Relaxed structures: Fm-3m ScS(100) on R-3m PtCoO2(01-12)

9 cells of ScS(100) on 7 of PtCoO2(01-12), with [013] along [4-3-11]; the film is strained by +1.4% and −1.8% in the plane and +0.3% along its normal. The learned potential PET-MAD placed the film on the substrate, for up to three pairs of terminations. DFT then relaxed up to 6 Å on each side of the interface, with the rest of the substrate held and the rest of the film rigid, and the same atoms of each slab alone.

The interface (35 Co, 70 O, 35 Pt, 45 S and 45 Sc atoms), relaxed in r2SCAN+rVV10:
230
Lattice="-5.6307 6.1582 0 -8.4461 -12.3164 0 0 0 38.4" pbc="T T F"
O -9.852 -9.903 7.485
O -7.036 -9.903 7.485
O -9.852 -3.745 7.485
O -7.036 -3.745 7.485
O -4.221 -3.745 7.485
O -7.036 2.413 7.485
O -4.221 2.413 7.485
Co -11.259 -8.827 7.996
Co -8.443 -8.827 7.996
Pt -12.668 -5.624 8.04
Pt -9.852 -5.624 8.04
Pt -7.037 -5.624 8.04
Pt -4.222 -5.624 8.04
Co -11.259 -2.669 7.996
Co -8.443 -2.669 7.996
Co -5.628 -2.669 7.996
Co -2.812 -2.669 7.996
Pt -7.037 0.534 8.04
Pt -4.222 0.534 8.04
Pt -1.406 0.534 8.04
Co -5.628 3.489 7.996
O -12.666 -7.594 8.452
O -9.851 -7.594 8.452
O -7.036 -7.594 8.452
O -9.851 -1.436 8.452
O -7.036 -1.436 8.452
O -4.221 -1.436 8.452
O -1.405 -1.436 8.452
O -11.261 -9.224 9.801
O -8.445 -9.224 9.801
O -11.261 -3.066 9.801
O -8.445 -3.066 9.801
O -5.63 -3.066 9.801
O -2.815 -3.066 9.801
O -5.63 3.092 9.801
Pt -8.447 -11.162 10.344
Co -9.854 -8.079 10.3
Co -7.038 -8.079 10.3
Pt -11.262 -5.003 10.344
Pt -8.447 -5.003 10.344
Pt -5.632 -5.003 10.344
Co -9.854 -1.921 10.3
Co -7.038 -1.921 10.3
Co -4.223 -1.921 10.3
Co -1.407 -1.921 10.3
Pt -8.447 1.155 10.344
Pt -5.632 1.155 10.344
Pt -2.816 1.155 10.344
Co -4.223 4.237 10.3
O -11.261 -6.94 10.838
O -8.446 -6.94 10.838
O -5.63 -6.94 10.838
O -8.446 -0.782 10.838
O -5.63 -0.782 10.838
O -2.815 -0.782 10.838
O -5.63 5.376 10.838
O -9.853 -8.589 12.128
O -7.037 -8.589 12.128
O -9.853 -2.43 12.128
O -7.037 -2.431 12.128
O -4.222 -2.43 12.128
O -7.037 3.728 12.128
O -4.222 3.728 12.128
Pt -9.854 -10.524 12.65
Co -11.261 -7.445 12.65
Co -8.446 -7.445 12.65
Co -5.631 -7.445 12.65
Pt -12.669 -4.366 12.65
Pt -9.854 -4.366 12.65
Pt -7.038 -4.366 12.65
Pt -4.223 -4.366 12.65
Co -8.446 -1.287 12.65
Co -5.631 -1.287 12.65
Co -2.815 -1.287 12.65
Pt -7.038 1.792 12.65
Pt -4.223 1.792 12.65
Co -5.631 4.871 12.65
O -12.67 -6.295 13.168
O -9.852 -6.295 13.174
O -7.038 -6.295 13.17
O -9.854 -0.138 13.179
O -7.037 -0.138 13.174
O -4.223 -0.138 13.177
O -1.408 -0.138 13.181
O -11.26 -7.946 14.464
O -8.442 -7.946 14.47
O -5.627 -7.946 14.468
O -8.442 -1.795 14.469
O -5.627 -1.791 14.473
O -2.813 -1.784 14.474
O -5.634 4.369 14.473
Pt -11.252 -3.741 14.927
Pt -2.808 -3.735 14.938
Pt -2.822 2.418 14.935
Pt -8.445 -9.888 14.954
Co -12.664 -6.793 14.996
Co -9.854 -6.792 15.005
Co -7.029 -6.784 15.005
Pt -8.436 -3.74 14.954
Pt -5.63 -3.741 14.95
Co -9.853 -0.633 15.008
Co -7.034 -0.642 15.004
Co -4.219 -0.628 15.018
Co -1.412 -0.62 15.01
Pt -5.634 2.422 14.95
O -8.443 -11.798 15.488
O -11.258 -5.642 15.473
O -8.437 -5.641 15.5
O -5.625 -5.64 15.499
O -8.439 0.511 15.463
O -5.631 0.52 15.504
O -2.815 0.524 15.492
O -12.659 -7.325 16.823
O -9.877 -7.324 16.837
O -7.022 -7.291 16.826
O -7.044 -1.182 16.847
O -9.853 -1.18 16.881
O -4.224 -1.133 16.86
O -1.404 -1.126 16.902
Pt -9.877 -9.254 17.322
Pt -7.019 -9.221 17.272
Pt -9.858 -3.18 17.303
Pt -4.236 -3.091 17.304
Pt -7.046 3.048 17.315
Pt -4.234 3.043 17.332
Co -14.011 -6.172 17.408
Co -8.45 -6.224 17.431
Pt -7.033 -3.122 17.375
Co -5.648 -0.059 17.431
Co -8.445 -0.033 17.418
Co -11.278 -6.234 17.454
Co -5.622 -6.203 17.496
Co -2.841 -0.006 17.512
O -9.864 -5.093 17.949
O -4.174 -5.011 17.938
O -7.048 1.122 17.949
O -4.273 1.118 18.015
O -1.332 1.101 18.013
O -7.028 -5.086 18.07
O -12.62 -4.952 18.054
Sc -9.597 -1.501 19.249
Sc -1.509 -1.097 19.232
Sc -8.495 -10.242 19.348
Sc -8.35 1.664 19.391
Sc -11.858 -8.363 19.598
Sc -10.879 -5.037 19.649
Sc -7.231 -6.288 19.737
Sc -6.12 -2.993 19.749
Sc -4.685 0.464 19.862
S -6.292 -8.802 20.401
S -9.63 -7.324 20.412
S -3.736 -1.979 20.425
S -7.169 -0.665 20.4
S -5.893 2.793 20.448
S -13.216 -6.262 20.502
S -8.455 -3.964 20.512
S -4.976 -5.344 20.581
S -2.435 1.584 20.561
Sc -6.248 -8.796 22.94
Sc -9.681 -7.421 22.927
Sc -7.178 -0.602 22.938
Sc -5.932 2.837 22.943
S -8.584 -9.821 23.046
S -7.34 -6.401 23.023
Sc -13.146 -6.078 23.018
S -10.797 -5.033 23.012
Sc -8.446 -3.997 23.003
S -6.087 -2.986 23.03
Sc -3.738 -1.967 22.972
S -4.834 0.433 22.997
Sc -2.485 1.473 23.024
S -8.265 1.797 23.038
Sc -4.984 -5.39 23.055
S -9.531 -1.62 23.054
S -1.409 -0.936 23.06
S -3.583 3.866 23.051
Sc -8.591 -9.828 25.652
S -6.245 -8.801 25.652
S -9.686 -7.433 25.652
Sc -7.34 -6.406 25.652
S -13.127 -6.064 25.652
S -4.994 -5.38 25.652
Sc -10.781 -5.038 25.652
S -8.435 -4.012 25.652
Sc -6.088 -2.985 25.652
S -3.742 -1.959 25.652
Sc -9.53 -1.617 25.652
Sc -1.396 -0.932 25.652
S -7.183 -0.59 25.652
Sc -4.837 0.436 25.652
S -2.491 1.462 25.652
Sc -8.278 1.805 25.652
S -5.932 2.831 25.652
Sc -3.586 3.857 25.652
S -8.593 -9.833 28.195
S -7.341 -6.412 28.195
S -10.783 -5.043 28.195
S -6.09 -2.991 28.195
S -9.531 -1.622 28.195
S -1.398 -0.938 28.195
S -4.839 0.431 28.195
S -8.28 1.799 28.195
S -3.588 3.852 28.195
Sc -6.245 -8.806 28.28
Sc -9.687 -7.437 28.28
Sc -13.127 -6.069 28.28
Sc -4.994 -5.385 28.28
Sc -8.435 -4.016 28.28
Sc -3.743 -1.963 28.28
Sc -7.184 -0.595 28.28
Sc -2.492 1.458 28.28
Sc -5.933 2.826 28.28
Sc -8.594 -9.833 30.658
Sc -7.343 -6.412 30.658
Sc -10.783 -5.043 30.658
Sc -6.091 -2.991 30.658
Sc -9.532 -1.622 30.658
Sc -1.399 -0.938 30.658
Sc -4.84 0.431 30.658
Sc -8.281 1.799 30.658
Sc -3.589 3.852 30.658
S -6.248 -8.807 30.968
S -9.689 -7.438 30.968
S -13.13 -6.07 30.968
S -4.996 -5.385 30.968
S -8.437 -4.017 30.968
S -3.745 -1.964 30.968
S -7.186 -0.596 30.968
S -2.494 1.457 30.968
S -5.935 2.825 30.968

The strained slab of Fm-3m ScS(100) alone (45 S and 45 Sc atoms), relaxed in r2SCAN+rVV10:
90
Lattice="-5.6307 6.1582 0 -8.4461 -12.3164 0 0 0 24" pbc="T T F"
S -6.221 -8.793 6.636
S -9.662 -7.425 6.636
S -13.102 -6.057 6.637
S -4.969 -5.372 6.637
S -8.41 -4.004 6.637
S -3.718 -1.951 6.636
S -7.159 -0.582 6.636
S -2.467 1.47 6.636
S -5.908 2.839 6.637
Sc -8.567 -9.82 6.984
Sc -7.316 -6.399 6.984
Sc -10.757 -5.03 6.984
Sc -6.065 -2.977 6.984
Sc -9.505 -1.609 6.984
Sc -1.372 -0.925 6.984
Sc -4.813 0.444 6.984
Sc -8.254 1.812 6.984
Sc -3.562 3.865 6.984
Sc -6.22 -8.792 9.319
Sc -9.661 -7.425 9.319
Sc -13.103 -6.054 9.319
Sc -4.969 -5.372 9.319
Sc -8.41 -4.002 9.319
Sc -3.718 -1.949 9.319
Sc -7.159 -0.582 9.319
Sc -2.466 1.471 9.319
Sc -5.907 2.84 9.319
S -8.566 -9.819 9.452
S -7.315 -6.397 9.452
S -10.756 -5.029 9.452
S -6.063 -2.976 9.452
S -9.505 -1.608 9.452
S -1.371 -0.924 9.452
S -4.812 0.445 9.452
S -8.253 1.813 9.452
S -3.561 3.866 9.452
Sc -8.566 -9.816 12.005
S -6.22 -8.789 12.005
S -9.661 -7.421 12.005
Sc -7.315 -6.394 12.005
S -13.102 -6.052 12.005
S -4.969 -5.368 12.005
Sc -10.756 -5.026 12.005
S -8.41 -3.999 12.005
Sc -6.063 -2.973 12.005
S -3.717 -1.947 12.005
Sc -9.504 -1.604 12.005
Sc -1.371 -0.92 12.005
S -7.158 -0.578 12.005
Sc -4.812 0.448 12.005
S -2.466 1.474 12.005
Sc -8.253 1.817 12.005
S -5.907 2.843 12.005
Sc -3.561 3.869 12.005
S -8.568 -9.821 14.549
S -7.316 -6.4 14.549
S -10.757 -5.031 14.549
S -6.065 -2.978 14.549
S -9.506 -1.61 14.549
S -1.373 -0.926 14.549
S -4.814 0.443 14.549
S -8.255 1.811 14.549
S -3.563 3.864 14.549
Sc -6.22 -8.794 14.634
Sc -9.661 -7.425 14.634
Sc -13.102 -6.057 14.634
Sc -4.969 -5.372 14.634
Sc -8.41 -4.004 14.634
Sc -3.718 -1.951 14.634
Sc -7.159 -0.583 14.634
Sc -2.467 1.47 14.634
Sc -5.908 2.838 14.634
Sc -8.569 -9.821 17.011
Sc -7.317 -6.4 17.011
Sc -10.758 -5.031 17.011
Sc -6.066 -2.978 17.011
Sc -9.507 -1.61 17.011
Sc -1.374 -0.926 17.011
Sc -4.815 0.443 17.011
Sc -8.256 1.811 17.011
Sc -3.564 3.864 17.011
S -6.223 -8.794 17.322
S -9.664 -7.426 17.322
S -13.104 -6.058 17.322
S -4.971 -5.373 17.322
S -8.412 -4.005 17.322
S -3.72 -1.952 17.322
S -7.161 -0.584 17.322
S -2.469 1.469 17.322
S -5.91 2.838 17.322
